PbIn4P4Se (R3m)

PbIn4P4Se was modelled from CdIn4P4Se (R3m; itself a constructed crystal) by replacing Cd by Pb.

The geometry is from HSE06 (our DFT code, 420 eV cutoff) under symmetry constraints. Single-point runs followed with the hybrid RS-DDH+SOC (our DFT code). Values from r2SCAN (our DFT code) follow a separate relaxation.

Computing times, on virtual CPUs of a shared AMD EPYC server
Method | k-points | One run
HSE06 (our DFT code) | 4×4×4 | 1.8 min on 2 CPUs
r2SCAN (our DFT code) | 7×7×7 | 3.2 min on 1 CPU
r2SCAN-L (VASP) | 7×7×7 | not given
r2SCAN+rVV10 (our DFT code) | 7×7×7 | 2.3 min on 1 CPU
RS-DDH+SOC (our DFT code) | 4×4×4 | 11 min on 8 CPUs
One run is the wall time to compute the 10-atom cell from scratch, at fixed geometry with those k-points, plus any analysis of its bands, orbitals and charges, which differs between methods. One run of RS-DDH+SOC (our DFT code) leaves out the run for its permittivity. Semilocal runs correct the energies, forces and stresses of HSE06 (our DFT code) for a coarse k-mesh, and a single run's time leaves them out.

A machine-learned potential finds that this structure, once disturbed, distorts and gains at least 48 meV per atom. The formation energy's elemental references include orthorhombic P. RS-DDH is a range-separated dielectric-dependent hybrid on PBE, with a quarter of exact exchange within the Thomas-Fermi range and a share 1/ε∞ beyond it. By the cell's electronic permittivity in r2SCAN, 1/ε∞ is 9.7%. The HSE06 k-mesh is coarse, which can put its gap about 0.05 eV off.

data_PbIn4P4Se
_symmetry_space_group_name_H-M 'R3m'
_symmetry_Int_Tables_number 160
_cell_length_a 4.216
_cell_length_b 4.216
_cell_length_c 54.489
_cell_angle_alpha 90
_cell_angle_beta 90
_cell_angle_gamma 120
loop_
_atom_site_label
_atom_site_fract_x
_atom_site_fract_y
_atom_site_fract_z
P1 0 0 0.0545
P2 0 0 0.242
P3 0 0 0.4509
P4 0 0 0.8464
Se1 0 0 0.6382
Pb1 0 0 0.0002
In1 0 0 0.1942
In2 0 0 0.4032
In3 0 0 0.5895
In4 0 0 0.7986

Property | Method and value
Band gap (eV) | HSE06 gives 0.86, r2SCAN gives 0.53, RS-DDH+SOC gives 0.77
Formation energy (eV/atom) | HSE06 gives −0.273, r2SCAN gives −0.319
Volume per atom (Å³) | HSE06 gives 27.95, r2SCAN gives 28.00
Highest TO phonon at Γ (cm⁻¹) | HSE06 gives 316, r2SCAN gives 311

In HSE06 the gap is indirect. LDA in the program Quantum ESPRESSO disagrees on the band gap, giving 0.25 eV. Local-orbital LDA in the program SIESTA disagrees on the band gap, giving 0.28 eV.

At 0 K, HSE06 finds a vibration that is very soft or unstable.